Relaxed structures from a DFT study of B on Si's site next to interstitial O in SiC (P63mc)

They can include metastable forms and reference structures, such as a clean host or a free molecule. Learned potentials proposed many of the starting structures, and made any amorphous part.

A periodic cell (BC200OSi199, net moment 1 μB), relaxed in r2SCAN:
401
Lattice="15.3894 0 0 -7.6947 13.3276 0 0 0 20.1543" pbc="T T T"
Si 9.233 0 -0.001
Si 12.311 0 0
Si 15.388 -0.001 0.001
Si 1.536 2.665 -0.001
Si 10.771 2.666 -0.001
Si 13.849 2.665 -0.001
Si 9.231 5.33 -0.001
Si 1.54 7.998 -0.002
Si 4.616 7.996 -0.001
Si 7.694 7.996 -0.001
Si 0.001 10.663 -0.002
Si 3.078 10.663 -0.001
Si 6.155 10.662 0
Si 9.232 10.661 -0.001
Si -4.619 13.326 -0.001
C 9.232 0.001 1.888
C 12.31 0.001 1.89
C 15.387 -0.001 1.891
C 1.534 2.664 1.888
C 4.61 2.662 1.884
C 7.688 2.66 1.884
C 10.77 2.667 1.889
C 13.847 2.666 1.888
C -3.078 5.332 1.883
C -0.001 5.332 1.886
C 3.073 5.33 1.885
C 6.148 5.329 1.884
C 9.229 5.328 1.891
C -4.616 7.996 1.883
C -1.533 8 1.881
C 1.541 7.998 1.887
C 4.617 7.995 1.888
C 7.694 7.994 1.889
C -3.078 10.661 1.886
C 0.002 10.664 1.887
C 3.078 10.663 1.888
C 6.155 10.661 1.89
C 9.232 10.66 1.888
C -4.621 13.324 1.888
C -1.542 13.324 1.886
Si -0.006 1.776 2.521
Si 3.071 1.773 2.517
Si 6.147 1.772 2.513
Si 9.23 1.778 2.517
Si 12.308 1.778 2.52
Si -1.54 4.443 2.514
Si 1.535 4.441 2.517
Si 4.608 4.438 2.513
Si 7.682 4.435 2.509
Si 10.774 4.445 2.516
Si -3.07 7.113 2.502
Si 0.003 7.109 2.515
Si 3.078 7.107 2.518
Si 6.154 7.105 2.517
Si 9.236 7.108 2.515
Si -4.617 9.773 2.514
Si -1.537 9.776 2.515
Si 1.54 9.775 2.519
Si 4.616 9.772 2.519
Si 7.694 9.77 2.52
Si -6.16 12.435 2.521
Si -3.082 12.437 2.517
Si -0.001 12.44 2.518
Si 3.076 12.44 2.519
Si 6.153 12.438 2.52
C -0.011 1.776 4.418
C 3.065 1.77 4.413
C 6.139 1.767 4.406
C 9.227 1.781 4.414
C 12.304 1.781 4.416
C -1.538 4.446 4.41
C 1.532 4.439 4.411
C 4.6 4.433 4.406
C 7.667 4.427 4.401
C 10.777 4.454 4.417
C -3.057 7.12 4.387
C 0.008 7.11 4.411
C 3.08 7.105 4.414
C 6.156 7.101 4.414
C 9.245 7.107 4.416
C -4.614 9.772 4.41
C -1.533 9.78 4.411
C 1.542 9.776 4.414
C 4.617 9.771 4.415
C 7.694 9.765 4.416
C -6.162 12.43 4.418
C -3.085 12.435 4.411
C -0.002 12.442 4.414
C 3.076 12.441 4.415
C 6.151 12.437 4.416
Si 9.232 0.003 5.038
Si 12.308 0.003 5.037
Si 7.673 2.648 5.031
Si 1.528 2.662 5.038
Si 4.601 2.657 5.034
Si 10.765 2.674 5.038
Si 13.84 2.673 5.041
Si 0.001 5.334 5.036
Si 3.068 5.327 5.035
Si 6.13 5.321 5.03
Si 9.205 5.315 4.992
Si -3.063 5.357 5.016
Si -4.587 7.996 5.016
Si -1.523 8.006 5.033
Si 1.545 7.999 5.038
Si 4.618 7.994 5.038
Si 7.698 7.987 5.038
Si -3.075 10.662 5.036
Si 0.005 10.667 5.038
Si 3.08 10.664 5.038
Si 6.156 10.658 5.037
Si 9.234 10.65 5.041
Si -4.625 13.32 5.038
Si -1.548 13.321 5.035
Si 7.689 13.325 5.039
C 9.233 0.006 6.928
C 12.308 0.007 6.926
C 4.588 2.649 6.923
C 7.633 2.607 6.916
C 1.522 2.662 6.927
C 10.753 2.689 6.927
C 13.82 2.699 6.93
C 8.991 5.192 6.855
C 0.008 5.337 6.925
C 3.054 5.326 6.924
C 6.075 5.308 6.916
C -3.059 5.444 6.909
C -4.512 7.954 6.91
C -1.498 8.02 6.925
C 1.553 8.002 6.928
C 4.622 7.994 6.928
C 7.705 7.969 6.927
C 9.247 10.62 6.93
C -3.069 10.665 6.925
C 0.011 10.673 6.928
C 3.084 10.666 6.927
C 6.16 10.657 6.926
C -4.629 13.315 6.927
C -1.556 13.31 6.924
C 7.688 13.324 6.928
B 11.122 6.419 7.235
Si 9.153 3.47 7.545
Si 7.581 6.194 7.545
Si 1.531 0.884 7.557
Si 4.603 0.875 7.557
Si 7.67 0.859 7.557
Si 10.772 0.901 7.558
Si 13.841 0.905 7.557
Si 3.059 3.549 7.557
Si 6.119 3.533 7.555
Si -0.012 3.563 7.557
Si 12.272 3.628 7.559
Si 1.537 6.223 7.558
Si 4.579 6.214 7.557
Si -1.502 6.253 7.553
Si 9.277 8.814 7.559
Si -3.032 8.899 7.553
Si 0.025 8.9 7.559
Si 3.088 8.89 7.558
Si 6.166 8.879 7.558
Si -4.616 11.536 7.557
Si -1.537 11.547 7.558
Si 7.703 11.534 7.557
Si 1.548 11.558 7.558
Si 4.622 11.554 7.558
O 10.007 5.767 7.707
C 9.22 3.555 9.438
C 7.689 6.209 9.438
C 1.537 0.888 9.453
C 4.613 0.885 9.453
C 7.691 0.886 9.453
C 10.774 0.897 9.452
C 13.85 0.894 9.452
C 6.146 3.549 9.451
C -0.001 3.559 9.453
C 3.073 3.553 9.453
C 12.309 3.574 9.453
C -1.517 6.228 9.452
C 1.545 6.224 9.455
C 4.613 6.218 9.453
C -3.06 8.9 9.452
C 0.012 8.892 9.455
C 3.085 8.889 9.454
C 6.164 8.882 9.452
C 9.249 8.874 9.454
C -4.614 11.548 9.453
C 7.699 11.548 9.452
C -1.533 11.555 9.455
C 1.545 11.556 9.454
C 4.622 11.554 9.453
C 10.821 6.248 9.802
Si -0.001 0 10.074
Si 6.155 0.001 10.079
Si 9.235 0.005 10.076
Si 12.312 0.005 10.075
Si -1.541 2.672 10.073
Si 1.536 2.665 10.076
Si 4.61 2.662 10.077
Si 7.688 2.666 10.077
Si 10.767 2.678 10.07
Si -3.029 5.328 10.116
Si 0.011 5.335 10.08
Si 3.078 5.33 10.079
Si 6.152 5.325 10.077
Si 9.236 5.333 10.079
Si -4.596 8.041 10.116
Si -1.528 8.003 10.08
Si 1.547 8 10.078
Si 4.621 7.996 10.076
Si 7.703 7.986 10.07
Si -6.151 10.658 10.073
Si -3.069 10.67 10.08
Si 0.007 10.667 10.078
Si 3.083 10.666 10.077
Si 6.16 10.661 10.075
Si -4.619 13.325 10.076
C -0.001 0 11.964
C 3.077 0 11.966
C 6.156 0.002 11.967
C 9.235 0.003 11.965
C 12.312 0.003 11.965
C -1.538 2.668 11.965
C 1.538 2.665 11.966
C 4.614 2.664 11.966
C 7.691 2.665 11.967
C 10.771 2.671 11.962
C -3.054 5.326 12.006
C 0.006 5.332 11.971
C 3.079 5.331 11.967
C 6.154 5.329 11.967
C 9.221 5.324 11.983
C -4.61 8.02 12.006
C -1.534 8 11.97
C 1.543 7.999 11.967
C 4.62 7.997 11.965
C 7.699 7.993 11.962
C -6.154 10.662 11.965
C -3.075 10.668 11.971
C 0.003 10.665 11.967
C 3.081 10.664 11.966
C 6.158 10.662 11.965
Si -0.001 1.776 12.595
Si 3.076 1.776 12.597
Si 6.154 1.777 12.597
Si 9.233 1.781 12.595
Si 12.311 1.781 12.594
Si -1.525 4.438 12.616
Si 1.542 4.442 12.599
Si 4.616 4.442 12.597
Si 7.69 4.44 12.606
Si 10.773 4.446 12.602
Si -3.071 7.113 12.611
Si 0.005 7.109 12.599
Si 3.081 7.108 12.597
Si 6.158 7.107 12.595
Si 9.236 7.107 12.602
Si -4.614 9.789 12.616
Si -1.536 9.777 12.599
Si 1.542 9.776 12.597
Si 4.619 9.774 12.596
Si 7.697 9.772 12.594
Si -6.157 12.439 12.595
Si -3.077 12.442 12.599
Si 0.001 12.442 12.597
Si 3.079 12.442 12.596
Si 6.156 12.44 12.595
C 0 1.776 14.492
C 3.077 1.777 14.492
C 6.155 1.778 14.493
C 9.234 1.779 14.492
C 12.312 1.779 14.491
C -1.531 4.44 14.506
C 1.541 4.442 14.494
C 4.617 4.442 14.493
C 7.691 4.441 14.5
C 10.774 4.444 14.497
C -3.074 7.111 14.503
C 0.002 7.109 14.495
C 3.08 7.108 14.492
C 6.157 7.108 14.492
C 9.235 7.109 14.497
C -4.616 9.782 14.506
C -1.538 9.776 14.495
C 1.541 9.775 14.492
C 4.618 9.774 14.491
C 7.696 9.773 14.492
C -6.157 12.44 14.492
C -3.077 12.442 14.494
C 0.001 12.441 14.492
C 3.078 12.441 14.491
C 6.155 12.439 14.491
Si -0.001 0 15.115
Si 3.077 0 15.115
Si 6.156 0.001 15.116
Si 9.234 0.002 15.114
Si 12.312 0.001 15.114
Si -1.538 2.664 15.119
Si 1.539 2.665 15.115
Si 4.616 2.665 15.115
Si 7.694 2.665 15.117
Si 10.773 2.667 15.116
Si -3.075 5.331 15.119
Si 0.004 5.332 15.12
Si 3.079 5.331 15.116
Si 6.155 5.331 15.117
Si 9.233 5.331 15.117
Si -4.616 8 15.119
Si -1.536 7.999 15.119
Si 1.541 7.998 15.115
Si 4.619 7.997 15.114
Si 7.696 7.997 15.116
Si -6.157 10.665 15.119
Si -3.076 10.666 15.121
Si 0.002 10.664 15.115
Si 3.079 10.663 15.114
Si 6.157 10.662 15.114
C -0.001 0 17.005
C 3.077 0 17.005
C 6.156 0 17.005
C 9.234 0.001 17.004
C 12.311 0.001 17.004
C -1.539 2.664 17.007
C 1.538 2.665 17.005
C 4.615 2.665 17.004
C 7.694 2.665 17.006
C 10.772 2.666 17.005
C -3.077 5.331 17.008
C 0.002 5.332 17.008
C 3.078 5.331 17.005
C 6.154 5.331 17.006
C 9.233 5.331 17.006
C -4.617 7.998 17.008
C -1.537 7.998 17.007
C 1.541 7.998 17.004
C 4.617 7.997 17.004
C 7.694 7.997 17.005
C -6.158 10.663 17.007
C -3.077 10.664 17.008
C 0.001 10.664 17.004
C 3.079 10.663 17.004
C 6.156 10.662 17.004
Si 1.538 0.888 17.635
Si 4.616 0.888 17.634
Si 7.694 0.888 17.634
Si 10.772 0.889 17.635
Si 13.85 0.888 17.636
Si -0.001 3.554 17.636
Si 3.076 3.554 17.634
Si 6.154 3.554 17.634
Si 9.233 3.554 17.635
Si 12.311 3.554 17.635
Si -1.538 6.22 17.635
Si 1.54 6.221 17.635
Si 4.616 6.22 17.634
Si 7.694 6.219 17.635
Si 10.772 6.219 17.635
Si -3.077 8.886 17.635
Si 0.002 8.887 17.634
Si 3.079 8.886 17.634
Si 6.156 8.885 17.635
Si 9.233 8.885 17.635
Si -4.617 11.551 17.636
Si -1.538 11.551 17.635
Si 1.54 11.552 17.634
Si 4.617 11.551 17.635
Si 7.694 11.551 17.636
C 1.537 0.888 19.531
C 4.615 0.887 19.529
C 7.693 0.887 19.529
C 10.772 0.889 19.531
C 13.849 0.888 19.532
C -0.002 3.554 19.531
C 3.075 3.554 19.529
C 6.153 3.553 19.529
C 9.231 3.553 19.531
C 12.31 3.553 19.53
C -1.539 6.221 19.529
C 1.538 6.221 19.53
C 4.614 6.22 19.529
C 7.693 6.219 19.531
C 10.771 6.219 19.531
C -3.077 8.885 19.529
C 0.003 8.887 19.528
C 3.079 8.886 19.53
C 6.155 8.885 19.531
C 9.232 8.885 19.53
C -4.618 11.55 19.531
C -1.539 11.55 19.53
C 1.54 11.551 19.53
C 4.617 11.551 19.531
C 7.693 11.551 19.532
Si 7.692 2.663 20.15
Si -3.078 5.331 20.149
Si 6.152 5.33 20.15
Si -4.618 7.997 20.149
Si -1.536 7.999 20.148
Si 4.613 2.664 20.15
Si -0.001 5.332 20.152
Si 3.075 5.331 20.151
Si -3.078 10.662 20.152
Si -1.541 13.326 20.151

A periodic cell (BC200OSi199, charge -1), relaxed in r2SCAN:
401
Lattice="15.3894 0 0 -7.6947 13.3276 0 0 0 20.1543" pbc="T T T"
Si 12.33 0.006 0.002
Si -1.529 2.672 0.005
Si 1.547 2.665 0.001
Si 4.625 2.667 0
Si 10.787 2.679 0.002
Si 0.003 5.339 0.001
Si 3.081 5.333 0.001
Si 6.16 5.333 0.004
Si 9.242 5.344 0.009
Si -3.075 5.352 0.013
Si -1.538 8.011 0.002
Si 1.544 8.004 0
Si 4.621 8 0.004
Si 7.696 7.997 0.015
Si 6.171 10.664 0.009
Si -7.676 13.32 0.013
Si -4.604 13.322 0.002
Si -4.629 8.031 0.065
Si -6.132 10.635 0.065
C -2.774 10.838 1.766
C 9.27 0.021 1.882
C 12.333 0.007 1.89
C 6.236 0.083 1.866
C -1.528 2.672 1.893
C 1.545 2.663 1.889
C 4.623 2.667 1.888
C 7.72 2.694 1.885
C 10.789 2.681 1.89
C 0.001 5.338 1.889
C 3.076 5.33 1.889
C 6.151 5.328 1.892
C 9.232 5.336 1.894
C -3.08 5.37 1.9
C -1.541 8.022 1.885
C 1.543 8.001 1.888
C 4.612 7.995 1.892
C 7.673 7.984 1.901
C 0.112 10.691 1.866
C 3.115 10.67 1.885
C 6.159 10.659 1.894
C -7.663 13.307 1.9
C -4.596 13.314 1.885
C 10.706 8.069 1.956
C 9.263 10.569 1.956
Si 0.012 1.764 2.521
Si 3.082 1.767 2.517
Si 6.189 1.818 2.515
Si 9.252 1.795 2.517
Si 12.323 1.784 2.52
Si 1.537 4.442 2.519
Si 4.614 4.441 2.52
Si -1.544 4.46 2.521
Si 7.701 4.454 2.522
Si 10.776 4.462 2.522
Si -0.007 7.118 2.517
Si 3.074 7.107 2.52
Si 6.146 7.103 2.525
Si 9.221 7.108 2.534
Si -3.122 7.178 2.539
Si -1.399 9.805 2.478
Si 1.591 9.782 2.515
Si 4.63 9.774 2.522
Si 7.688 9.763 2.534
Si -6.118 12.367 2.539
Si 3.102 12.446 2.517
Si 6.174 12.433 2.522
Si -2.981 12.545 2.478
Si 0.042 12.464 2.508
B -4.912 9.604 2.704
O -3.673 10.319 2.725
C -0.002 1.771 4.417
C 3.072 1.768 4.412
C 6.154 1.774 4.411
C 9.234 1.778 4.414
C 12.311 1.777 4.416
C -1.546 4.445 4.417
C 1.532 4.439 4.415
C 4.606 4.435 4.416
C 7.68 4.427 4.419
C 10.766 4.442 4.419
C -3.102 7.117 4.432
C -0.011 7.108 4.412
C 3.066 7.103 4.416
C 6.134 7.096 4.421
C 9.19 7.064 4.429
C -1.537 9.777 4.369
C 1.535 9.774 4.411
C 4.596 9.769 4.419
C 7.634 9.758 4.429
C -6.16 12.414 4.432
C -3.074 12.44 4.369
C 0.004 12.442 4.405
C 3.079 12.44 4.414
C 6.152 12.434 4.419
C -4.821 9.656 4.455
Si -3.186 10.6 4.863
Si 9.233 0 5.033
Si 12.312 -0.001 5.038
Si -1.54 2.665 5.036
Si 1.536 2.659 5.035
Si 4.611 2.656 5.034
Si 7.688 2.657 5.038
Si 10.772 2.667 5.038
Si -0.007 5.333 5.035
Si 3.069 5.327 5.037
Si 6.144 5.322 5.04
Si 9.214 5.312 5.045
Si 12.303 5.339 5.038
Si -1.556 8.008 5.021
Si 1.528 7.997 5.034
Si 4.603 7.992 5.04
Si 7.672 7.984 5.045
Si -0.017 10.662 5.025
Si 3.067 10.661 5.038
Si 6.129 10.655 5.045
Si -4.616 13.307 5.021
Si -1.548 13.314 5.025
Si 7.697 13.316 5.038
Si 10.71 7.96 5.069
Si 9.17 10.626 5.069
C 1.534 2.661 6.927
C 4.61 2.659 6.925
C 7.688 2.657 6.929
C 10.768 2.662 6.929
C 13.846 2.663 6.928
C -0.007 5.33 6.927
C 3.071 5.327 6.928
C 6.147 5.324 6.931
C 9.223 5.317 6.937
C 12.304 5.327 6.931
C -1.549 7.998 6.917
C 1.53 7.995 6.925
C 4.606 7.993 6.931
C 7.679 7.988 6.937
C -3.109 10.644 6.854
C -0.012 10.659 6.916
C 3.066 10.661 6.929
C 6.138 10.661 6.937
C -4.621 13.319 6.917
C -1.548 13.32 6.916
C 1.533 13.325 6.924
C 4.611 13.326 6.929
C 7.687 13.324 6.931
C 10.752 7.969 6.956
C 9.199 10.659 6.956
Si 4.609 0.878 7.548
Si -3.098 8.887 7.533
Si -0.013 8.884 7.548
Si -4.626 11.533 7.533
Si -1.574 11.531 7.517
Si 1.536 0.88 7.551
Si 7.684 0.878 7.552
Si 10.767 0.886 7.556
Si 13.846 0.887 7.557
Si 3.073 3.549 7.555
Si 6.149 3.547 7.556
Si 9.226 3.545 7.561
Si -0.004 3.552 7.555
Si 12.308 3.552 7.557
Si -1.548 6.222 7.551
Si 1.531 6.218 7.555
Si 4.609 6.216 7.558
Si 7.686 6.212 7.562
Si 10.763 6.206 7.571
Si 3.068 8.883 7.556
Si 6.145 8.882 7.562
Si 9.22 8.877 7.566
Si 1.524 11.547 7.552
Si 4.605 11.549 7.561
Si 7.678 11.549 7.571
C 4.611 0.885 9.447
C 7.688 0.883 9.45
C -3.086 8.883 9.443
C -0.006 8.883 9.447
C -4.623 11.545 9.443
C -1.553 11.543 9.432
C 1.531 11.548 9.45
C 1.535 0.885 9.451
C 10.768 0.886 9.454
C 13.846 0.888 9.455
C 6.151 3.55 9.454
C 9.229 3.548 9.458
C -0.003 3.552 9.453
C 3.074 3.551 9.453
C 12.308 3.551 9.455
C -1.544 6.219 9.451
C 1.534 6.218 9.453
C 4.612 6.217 9.455
C 7.689 6.215 9.459
C 10.767 6.209 9.465
C 3.072 8.884 9.454
C 6.148 8.883 9.459
C 9.224 8.88 9.463
C 4.609 11.55 9.458
C 7.683 11.551 9.465
Si 12.307 -0.001 10.077
Si 15.385 -0.001 10.079
Si 1.536 2.662 10.074
Si 4.612 2.66 10.073
Si 7.69 2.66 10.075
Si 10.77 2.663 10.077
Si 13.848 2.664 10.077
Si -0.005 5.331 10.074
Si 3.073 5.329 10.075
Si 6.151 5.327 10.077
Si 9.228 5.325 10.081
Si 12.308 5.328 10.079
Si -1.548 7.997 10.069
Si 1.532 7.996 10.073
Si 4.611 7.995 10.077
Si 7.688 7.993 10.081
Si 10.768 7.993 10.074
Si -3.086 10.658 10.066
Si -0.012 10.661 10.064
Si 3.07 10.661 10.075
Si 6.148 10.661 10.081
Si 9.228 10.66 10.074
Si -4.621 13.32 10.069
Si -1.547 13.319 10.064
Si 1.533 13.325 10.073
C -0.001 0.001 11.969
C 9.233 0 11.963
C 12.311 0.001 11.967
C -1.539 2.666 11.968
C 1.537 2.664 11.966
C 4.615 2.664 11.964
C 7.693 2.664 11.965
C 10.773 2.666 11.967
C -3.078 5.33 11.969
C -0.002 5.331 11.966
C 3.076 5.33 11.966
C 6.153 5.33 11.968
C 9.231 5.329 11.971
C -1.542 7.997 11.962
C 1.536 7.996 11.964
C 4.614 7.996 11.968
C 7.692 7.995 11.97
C 10.771 7.996 11.967
C -3.08 10.661 11.961
C -0.004 10.662 11.958
C 3.076 10.662 11.965
C 6.153 10.661 11.971
C 9.232 10.662 11.967
C -4.618 13.326 11.962
C -1.541 13.325 11.958
Si 0 1.777 12.599
Si 3.077 1.775 12.594
Si 6.155 1.775 12.591
Si 9.234 1.777 12.595
Si 12.312 1.778 12.598
Si -1.54 4.443 12.599
Si 1.537 4.442 12.596
Si 4.615 4.441 12.596
Si 7.693 4.442 12.598
Si 10.772 4.443 12.599
Si -3.079 7.109 12.597
Si -0.003 7.109 12.594
Si 3.075 7.108 12.596
Si 6.154 7.107 12.599
Si 9.233 7.108 12.599
Si -4.617 9.774 12.596
Si -1.542 9.774 12.592
Si 1.536 9.774 12.591
Si 4.616 9.773 12.598
Si 7.694 9.773 12.599
Si -6.156 12.438 12.597
Si -3.079 12.437 12.592
Si -0.001 12.439 12.59
Si 3.078 12.439 12.595
Si 6.156 12.439 12.599
C 0.002 1.778 14.496
C 3.08 1.777 14.491
C 6.159 1.781 14.487
C 9.238 1.781 14.49
C 12.315 1.779 14.494
C -1.538 4.445 14.496
C 1.54 4.444 14.493
C 4.618 4.444 14.492
C 7.698 4.446 14.494
C 10.775 4.446 14.495
C -3.076 7.111 14.494
C 0.001 7.11 14.491
C 3.079 7.109 14.492
C 6.157 7.109 14.495
C 9.236 7.111 14.494
C -4.613 9.776 14.493
C -1.536 9.776 14.489
C 1.543 9.775 14.487
C 4.621 9.775 14.494
C 7.698 9.775 14.494
C -6.152 12.44 14.494
C -3.074 12.441 14.489
C 0.004 12.442 14.486
C 3.083 12.441 14.49
C 6.16 12.44 14.495
Si 0.005 0 15.121
Si 3.082 0 15.117
Si 6.161 0.005 15.109
Si 9.239 0.004 15.11
Si 12.317 0.002 15.117
Si -1.536 2.668 15.12
Si 1.542 2.666 15.117
Si 4.62 2.667 15.114
Si 7.699 2.67 15.113
Si 10.777 2.669 15.117
Si -3.076 5.336 15.121
Si 0.002 5.334 15.117
Si 3.08 5.332 15.116
Si 6.158 5.333 15.118
Si 9.237 5.336 15.121
Si -4.615 8 15.12
Si -1.537 8.001 15.117
Si 1.541 7.999 15.114
Si 4.619 7.998 15.118
Si 7.698 7.999 15.12
Si -6.152 10.663 15.12
Si -3.074 10.665 15.117
Si 0.006 10.665 15.109
Si 3.083 10.664 15.113
Si 6.162 10.663 15.121
C 0.009 -0.001 17.011
C 3.085 0.001 17.006
C 6.167 0.011 16.994
C 9.246 0.008 16.997
C 12.322 0.004 17.005
C -1.533 2.669 17.009
C 1.545 2.668 17.006
C 4.623 2.669 17.003
C 7.703 2.675 17
C 10.781 2.673 17.005
C -3.075 5.34 17.011
C 0.004 5.336 17.006
C 3.082 5.334 17.005
C 6.16 5.335 17.006
C 9.241 5.34 17.01
C -4.614 8.003 17.006
C -1.535 8.003 17.006
C 1.544 8.001 17.003
C 4.622 7.999 17.006
C 7.699 8 17.009
C -6.149 10.662 17.006
C -3.068 10.668 17.008
C 0.015 10.667 16.994
C 3.09 10.666 17
C 6.167 10.665 17.01
Si 1.547 0.89 17.64
Si 4.626 0.891 17.633
Si 7.71 0.899 17.627
Si 10.785 0.896 17.634
Si 13.862 0.891 17.642
Si 0.007 3.558 17.638
Si 3.084 3.556 17.636
Si 6.162 3.558 17.635
Si 9.243 3.563 17.637
Si 12.319 3.563 17.642
Si -1.534 6.227 17.64
Si 1.544 6.224 17.636
Si 4.621 6.222 17.638
Si 7.699 6.224 17.642
Si -3.077 8.888 17.642
Si 0.006 8.892 17.633
Si 3.084 8.89 17.635
Si 6.162 8.887 17.642
Si 9.239 8.888 17.649
Si -4.615 11.55 17.642
Si -1.518 11.563 17.621
Si 1.555 11.559 17.627
Si 4.629 11.555 17.637
Si 10.778 6.234 17.653
Si 7.71 11.548 17.653
C 1.552 0.889 19.532
C 4.631 0.891 19.528
C 7.723 0.908 19.516
C 10.794 0.901 19.528
C 13.869 0.892 19.537
C 0.009 3.56 19.532
C 3.085 3.556 19.53
C 6.164 3.557 19.53
C 9.249 3.568 19.529
C 12.323 3.569 19.537
C -1.533 6.231 19.532
C 1.544 6.225 19.53
C 4.62 6.222 19.533
C 7.697 6.222 19.536
C -3.079 8.893 19.536
C 0.008 8.897 19.528
C 3.085 8.891 19.53
C 6.159 8.887 19.536
C 9.231 8.884 19.538
C -4.611 11.546 19.536
C -1.495 11.576 19.506
C 1.569 11.566 19.516
C 4.636 11.557 19.529
C 10.778 6.245 19.552
C 7.72 11.543 19.552
Si 6.189 0.025 20.14
Si 9.257 0.014 20.147
Si -3.04 10.685 20.099
Si 0.038 10.679 20.14
Si 7.712 2.68 20.152
Si 3.099 10.67 20.152
